Relaxed structures from a DFT study of Os on Ti's site at the prismatic ⟨a⟩ edge dislocation in Ti (P63/mmc)

They can include metastable forms and reference structures, such as a clean host or a free molecule. Learned potentials proposed many of the starting structures, and made any amorphous part.

The defect in the dipole's cell (OsTi647), relaxed in PBEsol with the first 422 atoms held:
648
Lattice="39.0903 0 0 1.3669 30.2865 0 0 0 9.1859" pbc="T T T"
Ti 26.39 1.419 0.001
Ti 23.411 1.481 0.001
Ti 35.373 1.464 0.001
Ti 38.375 1.549 0.001
Ti 20.424 1.571 0.001
Ti 2.349 1.72 0.001
Ti 17.387 1.731 0.001
Ti 5.351 1.794 0.001
Ti 8.366 1.8 0.001
Ti 11.387 1.804 0.001
Ti 14.396 1.802 0.001
Ti 24.913 3.932 0.001
Ti 27.893 3.876 0.001
Ti 30.874 3.868 0.001
Ti 33.861 3.909 0.001
Ti 21.937 4.013 0.001
Ti 36.849 3.979 0.001
Ti 0.764 4.079 0.001
Ti 18.945 4.115 0.001
Ti 3.854 4.269 0.001
Ti 6.862 4.295 0.001
Ti 9.87 4.295 0.001
Ti 12.877 4.305 0.001
Ti 15.878 4.289 0.001
Ti 26.432 6.398 0.001
Ti 29.382 6.362 0.001
Ti 32.337 6.375 0.001
Ti 35.302 6.436 0.001
Ti 23.477 6.478 0.001
Ti 38.282 6.525 0.001
Ti 2.228 6.642 0.002
Ti 20.506 6.574 0.001
Ti 17.483 6.685 0.001
Ti 5.391 6.898 0.001
Ti 8.375 6.884 0.002
Ti 11.351 6.891 0.001
Ti 14.333 6.92 0.001
Ti 27.943 8.894 0.002
Ti 30.827 8.877 0.002
Ti 33.71 8.913 0.002
Ti 25.071 8.961 0.001
Ti 36.578 9 0.001
Ti 22.211 9.059 0.001
Ti 39.423 9.109 0.001
Ti 19.377 9.171 0.001
Ti 3.113 9.296 0.001
Ti 16.602 9.344 0.001
Ti 5.839 9.607 0.001
Ti 8.523 9.632 0
Ti 11.192 9.638 0.001
Ti 13.875 9.627 0
Ti 23.729 11.575 0.001
Ti 20.923 11.703 0.001
Ti 1.561 11.802 0.001
Ti 18.141 11.864 0.001
Ti 4.327 12.024 0.001
Ti 15.372 12.058 0
Ti 7.117 12.158 0
Ti 9.85 12.176 0
Ti 12.583 12.172 0
Ti 19.621 14.385 0.001
Ti 2.85 14.49 0
Ti 16.836 14.532 0
Ti 5.649 14.619 0
Ti 14.035 14.642 0
Ti 8.451 14.713 0
Ti 11.234 14.721 0
Ti 18.288 17.035 0.001
Ti 4.19 17.102 0
Ti 15.478 17.134 0
Ti 7.008 17.199 0
Ti 12.66 17.216 0
Ti 9.834 17.254 0
Ti 19.756 19.527 0.001
Ti 16.933 19.626 0.001
Ti 5.546 19.679 0
Ti 8.393 19.742 0
Ti 14.098 19.705 0
Ti 11.25 19.751 0
Ti 4.048 22.139 0
Ti 18.423 22.095 0.001
Ti 6.919 22.209 0
Ti 9.806 22.24 0
Ti 12.693 22.23 0
Ti 15.567 22.177 0
Ti 17.145 24.63 0.001
Ti 20.098 24.551 0.001
Ti 5.343 24.656 0.001
Ti 8.299 24.703 0.001
Ti 11.252 24.716 0.001
Ti 14.201 24.69 0
Ti 3.774 27.076 0.001
Ti 6.763 27.138 0.001
Ti 15.732 27.129 0.001
Ti 18.709 27.059 0.001
Ti 9.754 27.17 0.001
Ti 12.748 27.167 0.001
Ti 23.264 29.322 0.001
Ti 2.236 29.48 0.001
Ti 20.234 29.476 0.001
Ti 5.241 29.573 0.001
Ti 8.236 29.614 0.001
Ti 11.249 29.623 0.001
Ti 14.257 29.614 0.001
Ti 17.243 29.571 0.001
Ti 21.884 0.766 2.297
Ti 36.899 0.769 2.298
Ti 0.867 0.935 2.298
Ti 18.854 0.921 2.297
Ti 3.864 1.004 2.298
Ti 6.856 1.041 2.298
Ti 9.875 1.048 2.298
Ti 12.889 1.037 2.298
Ti 15.872 0.995 2.297
Ti 26.385 3.129 2.298
Ti 29.379 3.104 2.298
Ti 32.376 3.125 2.298
Ti 23.403 3.187 2.298
Ti 35.368 3.178 2.298
Ti 20.412 3.292 2.297
Ti 38.373 3.281 2.298
Ti 2.346 3.454 2.298
Ti 5.339 3.489 2.298
Ti 8.357 3.471 2.298
Ti 11.383 3.473 2.298
Ti 14.395 3.491 2.297
Ti 17.376 3.454 2.297
Ti 24.949 5.619 2.298
Ti 27.9 5.572 2.298
Ti 30.854 5.567 2.298
Ti 33.814 5.604 2.298
Ti 22 5.694 2.297
Ti 36.776 5.669 2.298
Ti 0.678 5.772 2.298
Ti 19.022 5.796 2.297
Ti 3.771 5.925 2.298
Ti 6.843 5.861 2.298
Ti 9.865 5.852 2.298
Ti 12.887 5.869 2.298
Ti 15.95 5.94 2.297
Ti 29.377 8.042 2.298
Ti 23.627 8.146 2.298
Ti 26.494 8.072 2.298
Ti 32.266 8.056 2.298
Ti 35.148 8.111 2.298
Ti 20.787 8.239 2.297
Ti 38.002 8.199 2.298
Ti 1.756 8.311 2.298
Ti 7.156 8.42 2.299
Ti 9.861 8.409 2.297
Ti 12.566 8.43 2.298
Ti 17.958 8.35 2.297
Ti 4.507 8.522 2.297
Ti 15.214 8.545 2.297
Ti 25.107 10.613 2.298
Ti 22.278 10.708 2.297
Ti 19.467 10.822 2.297
Ti 39.325 10.765 2.298
Ti 3.027 10.933 2.298
Ti 8.491 11.031 2.296
Ti 11.216 11.036 2.297
Ti 16.682 10.976 2.297
Ti 5.783 11.106 2.297
Ti 13.925 11.126 2.296
Ti 20.94 13.322 2.297
Ti 1.539 13.408 2.297
Ti 18.159 13.468 2.297
Ti 4.312 13.583 2.297
Ti 15.382 13.616 2.296
Ti 7.101 13.678 2.296
Ti 9.845 13.676 2.296
Ti 12.59 13.691 2.296
Ti 19.62 15.993 2.297
Ti 2.842 16.089 2.297
Ti 16.836 16.133 2.297
Ti 5.642 16.208 2.297
Ti 14.029 16.231 2.296
Ti 8.444 16.283 2.297
Ti 11.225 16.29 2.296
Ti 4.16 18.729 2.297
Ti 18.306 18.656 2.297
Ti 6.988 18.82 2.297
Ti 12.653 18.835 2.297
Ti 15.484 18.76 2.297
Ti 9.82 18.866 2.297
Ti 5.482 21.335 2.297
Ti 16.987 21.277 2.297
Ti 8.358 21.395 2.297
Ti 11.242 21.402 2.297
Ti 14.12 21.357 2.297
Ti 3.851 23.811 2.297
Ti 15.668 23.847 2.297
Ti 18.626 23.76 2.297
Ti 6.816 23.886 2.297
Ti 9.772 23.919 2.297
Ti 12.721 23.905 2.297
Ti 20.179 26.227 2.297
Ti 2.291 26.268 2.297
Ti 5.279 26.346 2.297
Ti 17.201 26.312 2.297
Ti 8.265 26.399 2.297
Ti 11.247 26.414 2.297
Ti 14.226 26.38 2.297
Ti 21.695 28.668 2.297
Ti 39.85 28.698 2.297
Ti 3.764 28.789 2.297
Ti 6.75 28.849 2.297
Ti 15.731 28.833 2.297
Ti 18.706 28.764 2.297
Ti 9.744 28.885 2.297
Ti 12.745 28.879 2.297
Ti 26.39 1.419 4.594
Ti 23.411 1.481 4.594
Ti 35.373 1.464 4.594
Ti 38.375 1.549 4.594
Ti 20.424 1.571 4.594
Ti 2.349 1.72 4.594
Ti 17.387 1.73 4.594
Ti 5.351 1.794 4.594
Ti 8.366 1.8 4.594
Ti 11.387 1.803 4.594
Ti 14.396 1.802 4.594
Ti 24.913 3.932 4.594
Ti 27.893 3.875 4.594
Ti 30.874 3.868 4.594
Ti 33.861 3.909 4.594
Ti 21.937 4.013 4.594
Ti 36.849 3.979 4.594
Ti 0.764 4.079 4.594
Ti 18.945 4.115 4.594
Ti 3.854 4.269 4.594
Ti 6.862 4.295 4.594
Ti 9.87 4.295 4.594
Ti 12.877 4.305 4.594
Ti 15.878 4.289 4.594
Ti 26.432 6.398 4.594
Ti 29.382 6.362 4.594
Ti 32.337 6.375 4.594
Ti 35.302 6.436 4.594
Ti 23.477 6.478 4.594
Ti 38.282 6.525 4.594
Ti 2.228 6.642 4.595
Ti 20.506 6.574 4.594
Ti 17.483 6.685 4.594
Ti 5.39 6.898 4.594
Ti 8.375 6.884 4.595
Ti 11.351 6.89 4.594
Ti 14.332 6.92 4.594
Ti 27.943 8.894 4.594
Ti 30.827 8.877 4.595
Ti 33.71 8.913 4.595
Ti 25.071 8.961 4.594
Ti 36.578 9 4.594
Ti 22.211 9.059 4.594
Ti 39.423 9.109 4.594
Ti 19.377 9.171 4.594
Ti 3.113 9.296 4.594
Ti 16.602 9.344 4.594
Ti 5.839 9.607 4.594
Ti 8.523 9.632 4.593
Ti 11.192 9.638 4.594
Ti 13.875 9.628 4.593
Ti 23.729 11.575 4.594
Ti 20.923 11.703 4.594
Ti 1.561 11.802 4.594
Ti 18.142 11.864 4.594
Ti 4.327 12.024 4.593
Ti 15.372 12.058 4.593
Ti 7.117 12.158 4.593
Ti 9.85 12.176 4.593
Ti 12.583 12.172 4.593
Ti 19.621 14.385 4.594
Ti 2.85 14.49 4.593
Ti 16.836 14.532 4.593
Ti 5.649 14.619 4.593
Ti 14.035 14.642 4.593
Ti 8.451 14.714 4.593
Ti 11.234 14.721 4.593
Ti 18.288 17.035 4.594
Ti 4.19 17.102 4.593
Ti 15.478 17.134 4.593
Ti 7.008 17.199 4.593
Ti 12.66 17.216 4.593
Ti 9.834 17.254 4.593
Ti 19.756 19.527 4.594
Ti 16.933 19.626 4.593
Ti 5.546 19.679 4.593
Ti 8.393 19.742 4.593
Ti 14.098 19.705 4.593
Ti 11.25 19.751 4.593
Ti 4.048 22.139 4.593
Ti 18.423 22.095 4.593
Ti 6.919 22.209 4.593
Ti 9.806 22.24 4.593
Ti 12.693 22.23 4.593
Ti 15.567 22.177 4.593
Ti 17.145 24.63 4.593
Ti 20.098 24.551 4.594
Ti 5.343 24.656 4.594
Ti 8.299 24.703 4.593
Ti 11.252 24.716 4.593
Ti 14.201 24.69 4.593
Ti 3.774 27.076 4.594
Ti 6.763 27.138 4.594
Ti 15.732 27.129 4.594
Ti 18.709 27.059 4.594
Ti 9.754 27.17 4.594
Ti 12.748 27.167 4.594
Ti 23.264 29.322 4.594
Ti 2.236 29.48 4.594
Ti 20.234 29.476 4.594
Ti 5.241 29.573 4.594
Ti 8.236 29.614 4.594
Ti 11.249 29.623 4.594
Ti 14.257 29.615 4.594
Ti 17.243 29.571 4.594
Ti 21.884 0.766 6.89
Ti 36.899 0.769 6.89
Ti 0.867 0.935 6.891
Ti 18.854 0.92 6.89
Ti 3.864 1.004 6.89
Ti 6.856 1.041 6.891
Ti 9.875 1.048 6.891
Ti 12.889 1.037 6.89
Ti 15.872 0.995 6.89
Ti 26.385 3.129 6.891
Ti 29.379 3.104 6.891
Ti 32.376 3.125 6.891
Ti 23.403 3.187 6.89
Ti 35.368 3.178 6.891
Ti 20.412 3.292 6.89
Ti 38.373 3.281 6.891
Ti 2.346 3.454 6.891
Ti 5.339 3.489 6.891
Ti 8.357 3.471 6.891
Ti 11.383 3.473 6.891
Ti 14.395 3.491 6.89
Ti 17.376 3.454 6.89
Ti 24.949 5.619 6.891
Ti 27.901 5.572 6.891
Ti 30.854 5.567 6.891
Ti 33.814 5.604 6.891
Ti 22 5.694 6.89
Ti 36.776 5.669 6.891
Ti 0.678 5.773 6.891
Ti 19.022 5.796 6.89
Ti 3.771 5.925 6.891
Ti 6.843 5.861 6.89
Ti 9.865 5.852 6.891
Ti 12.887 5.869 6.891
Ti 15.95 5.94 6.89
Ti 29.377 8.042 6.891
Ti 23.627 8.146 6.891
Ti 26.494 8.072 6.891
Ti 32.266 8.056 6.891
Ti 35.148 8.111 6.891
Ti 20.787 8.239 6.89
Ti 38.002 8.199 6.891
Ti 1.756 8.311 6.891
Ti 7.156 8.42 6.893
Ti 9.861 8.409 6.89
Ti 12.566 8.43 6.89
Ti 17.958 8.35 6.89
Ti 4.507 8.522 6.89
Ti 15.214 8.545 6.89
Ti 25.107 10.613 6.891
Ti 22.278 10.708 6.89
Ti 19.467 10.822 6.89
Ti 39.325 10.765 6.891
Ti 3.027 10.933 6.891
Ti 8.491 11.031 6.889
Ti 11.216 11.037 6.89
Ti 16.682 10.977 6.89
Ti 5.783 11.106 6.89
Ti 13.925 11.126 6.889
Ti 20.94 13.322 6.89
Ti 1.539 13.408 6.89
Ti 18.159 13.468 6.89
Ti 4.312 13.583 6.89
Ti 15.382 13.616 6.889
Ti 7.101 13.678 6.889
Ti 9.845 13.676 6.89
Ti 12.59 13.691 6.889
Ti 19.62 15.993 6.89
Ti 2.842 16.089 6.89
Ti 16.835 16.133 6.89
Ti 5.642 16.209 6.89
Ti 14.029 16.231 6.89
Ti 8.444 16.283 6.89
Ti 11.226 16.29 6.89
Ti 4.16 18.729 6.89
Ti 18.306 18.656 6.89
Ti 6.988 18.82 6.89
Ti 12.653 18.835 6.89
Ti 15.484 18.76 6.89
Ti 9.82 18.866 6.89
Ti 5.482 21.335 6.89
Ti 16.987 21.277 6.89
Ti 8.358 21.395 6.89
Ti 11.242 21.402 6.89
Ti 14.12 21.357 6.89
Ti 3.851 23.811 6.89
Ti 15.668 23.847 6.89
Ti 18.626 23.76 6.89
Ti 6.816 23.886 6.89
Ti 9.772 23.919 6.89
Ti 12.721 23.905 6.89
Ti 20.179 26.227 6.89
Ti 2.291 26.268 6.89
Ti 5.279 26.346 6.89
Ti 17.201 26.312 6.89
Ti 8.265 26.399 6.89
Ti 11.247 26.414 6.89
Ti 14.226 26.38 6.89
Ti 21.695 28.668 6.89
Ti 39.85 28.698 6.89
Ti 3.764 28.789 6.89
Ti 6.75 28.849 6.89
Ti 15.731 28.832 6.89
Ti 18.706 28.764 6.89
Ti 9.744 28.885 6.89
Ti 12.745 28.879 6.89
Ti 32.381 1.408 0.002
Ti 29.388 11.422 0
Ti 32.227 11.428 0.001
Ti 26.552 11.476 0.004
Ti 35.052 11.513 0
Ti 37.867 11.631 0
Ti 27.987 14.004 0.001
Ti 30.797 13.97 0.002
Ti 25.184 14.097 0.001
Ti 22.399 14.232 0.006
Ti 39.16 14.313 0
Ti 26.621 16.608 0.031
Ti 32.128 16.607 0.005
Ti 37.683 16.82 0.003
Ti 1.379 16.984 0.002
Ti 28.023 19.083 0.017
Ti 33.427 19.206 0.005
Ti 36.182 19.306 0.007
Ti 22.554 19.409 0.016
Ti 38.977 19.465 0.001
Ti 2.707 19.583 -0.001
Ti 24.13 21.897 0.014
Ti 23.08 24.444 0.028
Ti 29.237 24.374 0.029
Ti 32.259 24.404 0.013
Ti 35.337 24.375 0.001
Ti 2.379 24.583 0
Ti 27.714 26.753 0.016
Ti 33.779 26.782 0.006
Ti 36.797 26.802 0.004
Ti 21.695 26.948 -0.001
Ti 39.854 26.966 0
Ti 29.237 29.216 0.004
Ti 32.26 29.221 0.001
Ti 35.268 29.249 0
Ti 38.27 29.319 0.001
Ti 30.675 19.274 0.082
Ti 32.108 21.841 0.1
Ti 26.89 21.702 0.166
Ti 24.877 0.679 2.297
Ti 27.878 0.652 2.297
Ti 30.886 0.656 2.298
Ti 33.894 0.686 2.298
Ti 30.804 10.535 2.298
Ti 27.951 10.552 2.298
Ti 33.662 10.568 2.298
Ti 36.502 10.656 2.298
Ti 29.375 13.045 2.297
Ti 32.212 13.044 2.297
Ti 26.55 13.11 2.297
Ti 35.031 13.136 2.297
Ti 23.739 13.197 2.297
Ti 37.84 13.249 2.297
Ti 30.795 15.541 2.297
Ti 27.987 15.59 2.297
Ti 33.578 15.614 2.297
Ti 25.169 15.701 2.297
Ti 36.374 15.732 2.297
Ti 22.396 15.853 2.297
Ti 39.157 15.907 2.297
Ti 29.384 18.033 2.297
Ti 32.158 18.124 2.297
Ti 34.91 18.173 2.296
Ti 23.906 18.35 2.297
Ti 26.639 18.263 2.297
Ti 37.678 18.403 2.297
Ti 21.107 18.513 2.297
Ti 1.354 18.599 2.297
Os 31.168 20.633 2.297
Ti 33.583 20.644 2.296
Ti 28.604 20.659 2.297
Ti 25.479 20.793 2.297
Ti 36.207 20.934 2.297
Ti 22.698 21.07 2.297
Ti 38.913 21.12 2.297
Ti 2.633 21.239 2.297
Ti 19.866 21.173 2.297
Ti 30.711 23.294 2.297
Ti 33.767 23.387 2.297
Ti 24.704 23.54 2.297
Ti 27.692 23.467 2.297
Ti 36.902 23.605 2.297
Ti 21.589 23.65 2.297
Ti 39.951 23.719 2.297
Ti 26.21 25.969 2.297
Ti 29.279 25.983 2.297
Ti 32.238 25.977 2.297
Ti 35.278 26.004 2.297
Ti 23.166 26.142 2.297
Ti 38.371 26.161 2.297
Ti 24.739 28.519 2.297
Ti 27.727 28.468 2.297
Ti 30.756 28.463 2.297
Ti 33.774 28.48 2.297
Ti 36.789 28.535 2.297
Ti 26.89 21.702 4.428
Ti 30.674 19.274 4.512
Ti 32.108 21.841 4.491
Ti 29.382 1.384 4.598
Ti 32.381 1.408 4.593
Ti 29.388 11.422 4.595
Ti 32.227 11.428 4.594
Ti 26.552 11.476 4.592
Ti 35.052 11.513 4.595
Ti 37.867 11.631 4.595
Ti 27.987 14.004 4.594
Ti 30.797 13.971 4.593
Ti 33.578 14.042 4.596
Ti 25.184 14.097 4.593
Ti 22.399 14.232 4.589
Ti 36.379 14.152 4.596
Ti 39.16 14.313 4.594
Ti 29.406 16.527 4.598
Ti 26.621 16.608 4.563
Ti 32.128 16.607 4.589
Ti 34.905 16.669 4.597
Ti 23.854 16.756 4.602
Ti 37.683 16.82 4.591
Ti 21.08 16.906 4.602
Ti 1.379 16.983 4.592
Ti 28.023 19.083 4.577
Ti 33.427 19.208 4.587
Ti 36.182 19.306 4.586
Ti 22.554 19.409 4.578
Ti 38.976 19.465 4.593
Ti 2.707 19.584 4.594
Ti 34.773 21.788 4.618
Ti 24.13 21.897 4.58
Ti 37.495 21.925 4.601
Ti 1.214 22.044 4.595
Ti 21.286 22.001 4.606
Ti 26.157 24.305 4.632
Ti 23.08 24.444 4.566
Ti 29.237 24.375 4.565
Ti 32.258 24.403 4.582
Ti 35.337 24.375 4.593
Ti 38.47 24.482 4.599
Ti 2.379 24.584 4.594
Ti 24.727 26.792 4.598
Ti 27.715 26.752 4.578
Ti 30.746 26.79 4.612
Ti 33.779 26.782 4.588
Ti 36.797 26.802 4.591
Ti 21.695 26.948 4.595
Ti 39.854 26.966 4.594
Ti 26.248 29.25 4.6
Ti 29.236 29.216 4.591
Ti 32.261 29.221 4.594
Ti 35.268 29.249 4.595
Ti 38.27 29.318 4.593
Ti 25.313 19.26 4.652
Ti 29.439 21.854 4.77
Ti 27.865 0.646 6.891
Ti 24.879 0.682 6.89
Ti 30.893 0.654 6.891
Ti 33.895 0.687 6.891
Ti 30.805 10.533 6.891
Ti 27.949 10.55 6.891
Ti 33.662 10.569 6.891
Ti 36.501 10.658 6.891
Ti 29.375 13.045 6.891
Ti 32.212 13.042 6.89
Ti 26.548 13.097 6.89
Ti 35.03 13.141 6.89
Ti 23.733 13.198 6.89
Ti 37.841 13.254 6.89
Ti 30.79 15.541 6.89
Ti 27.97 15.588 6.89
Ti 33.574 15.626 6.89
Ti 25.187 15.69 6.89
Ti 22.397 15.828 6.89
Ti 36.369 15.753 6.89
Ti 39.153 15.914 6.89
Ti 26.642 18.12 6.89
Ti 29.413 18.054 6.89
Ti 32.106 18.121 6.89
Ti 34.874 18.218 6.889
Ti 23.852 18.365 6.89
Ti 37.652 18.407 6.89
Ti 21.11 18.542 6.89
Ti 1.347 18.593 6.89
Ti 28.102 20.526 6.889
Ti 30.797 20.624 6.89
Ti 33.43 20.672 6.89
Ti 36.148 20.891 6.889
Ti 22.737 21.041 6.89
Ti 25.535 20.999 6.89
Ti 38.9 21.112 6.89
Ti 2.628 21.238 6.89
Ti 19.857 21.172 6.89
Ti 27.797 23.277 6.89
Ti 30.787 23.43 6.891
Ti 33.759 23.411 6.89
Ti 24.543 23.577 6.89
Ti 36.881 23.592 6.89
Ti 21.604 23.677 6.89
Ti 39.949 23.712 6.89
Ti 29.214 25.949 6.89
Ti 26.235 25.984 6.89
Ti 32.278 25.973 6.89
Ti 35.29 26.014 6.89
Ti 23.168 26.118 6.89
Ti 38.368 26.164 6.89
Ti 27.739 28.445 6.89
Ti 24.725 28.519 6.89
Ti 30.746 28.479 6.89
Ti 33.772 28.476 6.89
Ti 36.793 28.535 6.89
Ti 29.439 21.852 9.01
Ti 25.313 19.26 9.128
Ti 26.157 24.306 9.149
Ti 29.382 1.384 9.183
Ti 33.578 14.042 9.184
Ti 36.379 14.152 9.184
Ti 29.406 16.527 9.181
Ti 34.905 16.669 9.183
Ti 23.854 16.756 9.179
Ti 21.08 16.906 9.179
Ti 34.774 21.788 9.162
Ti 37.495 21.925 9.178
Ti 1.214 22.044 9.185
Ti 21.286 22.001 9.174
Ti 38.47 24.482 9.181
Ti 24.727 26.792 9.183
Ti 30.746 26.79 9.168
Ti 26.249 29.25 9.181
